Relaxed surfaces of Ni5AlGe (P4/mmm)

Miller indices refer to the conventional cell with roughly a = 3.6 Å, c = 6.4 Å. A slab's termination, or an adsorbate's site, needn't be the most stable one. Unless it was free, the lattice is the bulk crystal's, which may come from another functional.

A (001) slab (4 Al, 4 Ge and 20 Ni atoms), relaxed in r2SCAN:
28
Lattice="5.0833 0 0 0 5.0833 0 0 0 26.8573" pbc="T T F"
Ge 0 0 7.241
Ni 1.347 1.347 8.504
Ni 3.736 1.347 8.504
Ni 1.347 3.736 8.504
Ni 3.736 3.736 8.504
Ni 0 0 10.128
Al 2.542 0 10.21
Al 0 2.542 10.21
Ni 2.542 2.542 10.271
Ni 1.249 1.249 11.925
Ni 3.834 1.249 11.925
Ni 1.249 3.834 11.925
Ni 3.834 3.834 11.925
Ge 2.542 2.542 13.381
Ge 0 0 13.476
Ni 1.292 1.292 14.932
Ni 3.791 1.292 14.932
Ni 1.292 3.791 14.932
Ni 3.791 3.791 14.932
Ni 0 0 16.586
Al 2.542 0 16.647
Al 0 2.542 16.647
Ni 2.542 2.542 16.729
Ni 1.194 1.194 18.353
Ni 3.889 1.194 18.353
Ni 1.194 3.889 18.353
Ni 3.889 3.889 18.353
Ge 2.542 2.542 19.616

A (001) slab (2 Al, 2 Ge and 10 Ni atoms, net moment 1.3 μB), relaxed in r2SCAN with the first 7 atoms held:
14
Lattice="3.5945 0 0 0 3.5945 0 0 0 25.3551" pbc="T T F"
Ni 0 0 10.209
Al 1.797 1.797 10.209
Ni 1.797 0 11.927
Ni 0 1.797 11.927
Ge 0 0 13.429
Ni 1.797 0 14.931
Ni 0 1.797 14.931
Ge 0 0 7.033
Ni 1.797 0 8.486
Ni 0 1.797 8.486
Al 1.797 1.797 16.609
Ni 0 0 16.69
Ni 1.797 0 18.296
Ni 0 1.797 18.296

A (112) slab (12 Al, 12 Ge and 60 Ni atoms), relaxed in r2SCAN:
84
Lattice="5.0833 0 0 0 16.4069 0 0 0 24.0877" pbc="T T F"
Ge 2.542 4.132 6.921
Ge 2.542 12.336 6.921
Al 2.542 0.059 7.047
Al 2.542 8.262 7.047
Ni 0 0.037 7.138
Ni 1.261 6.157 7.058
Ni 3.822 6.157 7.058
Ni 0 8.241 7.138
Ni 1.261 14.361 7.058
Ni 3.822 14.361 7.058
Ni 1.3 2.157 7.214
Ni 3.784 2.157 7.214
Ni 1.3 10.36 7.214
Ni 3.784 10.36 7.214
Ni 1.277 4.487 8.915
Ni 3.806 4.487 8.915
Ni 1.277 12.69 8.915
Ni 3.806 12.69 8.915
Ni 2.542 6.646 9.05
Ni 2.542 14.849 9.05
Ni 1.273 0.567 9.135
Ni 3.81 0.567 9.135
Ge 0 2.558 9.074
Al 0 6.617 9.106
Ni 1.273 8.771 9.135
Ni 3.81 8.771 9.135
Ge 0 10.762 9.074
Al 0 14.82 9.106
Ge 2.542 0.969 11.049
Ni 1.268 2.93 10.992
Ni 3.815 2.93 10.992
Ni 0 5.05 11.037
Al 2.542 5.043 11.008
Ge 2.542 9.172 11.049
Ni 1.268 11.133 10.992
Ni 3.815 11.133 10.992
Al 2.542 13.247 11.008
Ni 0 13.253 11.037
Ni 1.28 7.193 11.117
Ni 3.803 7.193 11.117
Ni 1.28 15.396 11.117
Ni 3.803 15.396 11.117
Ni 1.262 1.339 12.971
Ni 3.822 1.339 12.971
Ge 0 7.563 13.038
Ni 1.262 9.542 12.971
Ni 3.822 9.542 12.971
Ge 0 15.767 13.038
Al 0 3.489 13.08
Ni 2.542 3.482 13.051
Ni 1.273 5.602 13.096
Ni 3.81 5.602 13.096
Al 0 11.692 13.08
Ni 2.542 11.686 13.051
Ni 1.273 13.805 13.096
Ni 3.81 13.805 13.096
Ni 0 1.886 15.038
Al 2.542 1.915 14.982
Ge 2.542 5.974 15.014
Ni 1.269 7.965 14.953
Ni 3.815 7.965 14.953
Ni 0 10.09 15.038
Al 2.542 10.119 14.982
Ge 2.542 14.177 15.014
Ni 1.269 16.168 14.953
Ni 3.815 16.168 14.953
Ni 1.265 4.045 15.172
Ni 3.819 4.045 15.172
Ni 1.265 12.248 15.172
Ni 3.819 12.248 15.172
Ni 2.542 0.291 16.95
Ni 1.242 6.375 16.874
Ni 3.841 6.375 16.874
Ni 2.542 8.495 16.95
Ni 1.242 14.579 16.874
Ni 3.841 14.579 16.874
Al 0 0.27 17.04
Ni 1.28 2.375 17.03
Ni 3.803 2.375 17.03
Al 0 8.473 17.04
Ni 1.28 10.578 17.03
Ni 3.803 10.578 17.03
Ge 0 4.4 17.166
Ge 0 12.603 17.166

A (102) slab (10 Al, 10 Ge and 50 Ni atoms), relaxed in r2SCAN:
70
Lattice="3.5945 0 0 0 19.3015 0 0 0 25.9705" pbc="T T F"
Al 1.797 17.922 7.199
Ni 1.797 1.02 7.264
Ge 0 2.198 7.998
Ge 0 11.738 8.136
Ni 0 4.555 8.207
Ni 0 9.333 8.197
Ni 0 14.127 8.2
Ni 0 16.581 8.21
Ni 0 6.901 8.293
Ni 0 19.079 8.278
Ni 1.797 3.141 9.19
Ni 1.797 10.502 9.225
Ni 1.797 8.073 9.346
Ni 1.797 12.879 9.336
Al 1.797 5.614 9.447
Al 1.797 15.338 9.403
Ni 1.797 17.768 9.55
Ni 0 1.83 10.386
Ni 0 4.291 10.595
Ge 0 9.143 10.554
Ni 0 11.546 10.586
Ni 0 13.995 10.606
Ge 0 18.811 10.587
Ni 0 6.805 10.693
Ni 0 16.468 10.693
Ni 1.797 0.502 11.657
Al 1.797 2.954 11.727
Ni 1.797 10.176 11.732
Ni 1.797 5.431 11.9
Al 1.797 12.654 11.854
Ni 1.797 15.121 11.873
Ni 0 1.626 12.913
Ni 0 8.797 12.886
Ni 0 18.433 12.887
Ge 0 6.444 12.986
Ge 0 16.095 12.984
Ni 0 4.091 13.085
Ni 0 11.262 13.057
Ni 0 13.757 13.082
Al 1.797 0.234 14.115
Ni 1.797 7.457 14.072
Ni 1.797 17.068 14.095
Ni 1.797 2.712 14.239
Al 1.797 9.933 14.242
Ni 1.797 12.386 14.312
Ni 0 6.083 15.279
Ni 0 15.721 15.274
Ni 0 1.342 15.383
Ge 0 3.745 15.417
Ni 0 8.597 15.377
Ge 0 13.378 15.382
Ni 0 18.194 15.363
Ni 0 11.058 15.583
Ni 1.797 14.421 16.418
Al 1.797 7.273 16.525
Ni 1.797 0.008 16.633
Ni 1.797 4.814 16.625
Al 1.797 16.85 16.565
Ni 1.797 2.385 16.746
Ni 1.797 9.746 16.78
Ni 0 5.986 17.679
Ni 0 13.11 17.692
Ge 0 1.15 17.834
Ni 0 3.554 17.774
Ni 0 8.333 17.765
Ni 0 15.608 17.757
Ni 0 18.061 17.769
Ge 0 10.69 17.97
Ni 1.797 11.868 18.707
Al 1.797 14.267 18.77

A (101) slab (8 Al, 8 Ge and 40 Ni atoms), relaxed in r2SCAN:
56
Lattice="3.5945 0 0 0 14.748 0 0 0 26.534" pbc="T T F"
Ni 0 5.758 7.233
Ni 0 3.437 7.785
Ni 0 10.829 7.868
Ni 1.797 7.148 8.028
Ni 1.797 14.517 8.029
Ge 0 1.113 8.368
Ge 0 8.542 8.372
Al 1.797 4.803 8.66
Al 1.797 12.174 8.702
Ni 1.797 2.37 9.176
Ni 1.797 9.753 9.241
Ni 0 13.629 9.386
Ni 0 6.355 9.505
Ni 0 3.887 10.127
Ni 0 11.243 10.203
Ni 0 1.48 10.76
Ni 0 8.833 10.802
Ni 1.797 5.391 11.023
Ni 1.797 12.755 11.051
Al 1.797 2.953 11.648
Al 1.797 10.345 11.702
Ge 0 14.077 11.672
Ge 0 6.699 11.773
Ni 1.797 0.613 12.407
Ni 0 4.454 12.494
Ni 1.797 8.013 12.462
Ni 0 11.881 12.565
Ni 0 2.103 13.252
Ni 0 9.507 13.283
Ni 0 7.156 14.039
Ni 0 14.477 13.971
Ni 1.797 3.597 14.072
Ni 1.797 10.996 14.128
Al 1.797 1.265 14.833
Ge 0 4.911 14.76
Al 1.797 8.656 14.886
Ge 0 12.281 14.864
Ni 1.797 6.218 15.51
Ni 1.797 13.603 15.485
Ni 0 2.777 15.733
Ni 0 10.129 15.775
Ni 0 0.367 16.332
Ni 0 7.722 16.406
Ni 0 5.254 17.029
Ni 0 12.73 17.15
Ni 1.797 1.857 17.294
Ni 1.797 9.239 17.358
Al 1.797 14.184 17.833
Al 1.797 6.806 17.874
Ge 0 3.067 18.163
Ge 0 10.496 18.167
Ni 1.797 4.461 18.505
Ni 1.797 11.841 18.507
Ni 0 0.78 18.668
Ni 0 8.172 18.749
Ni 0 5.85 19.301
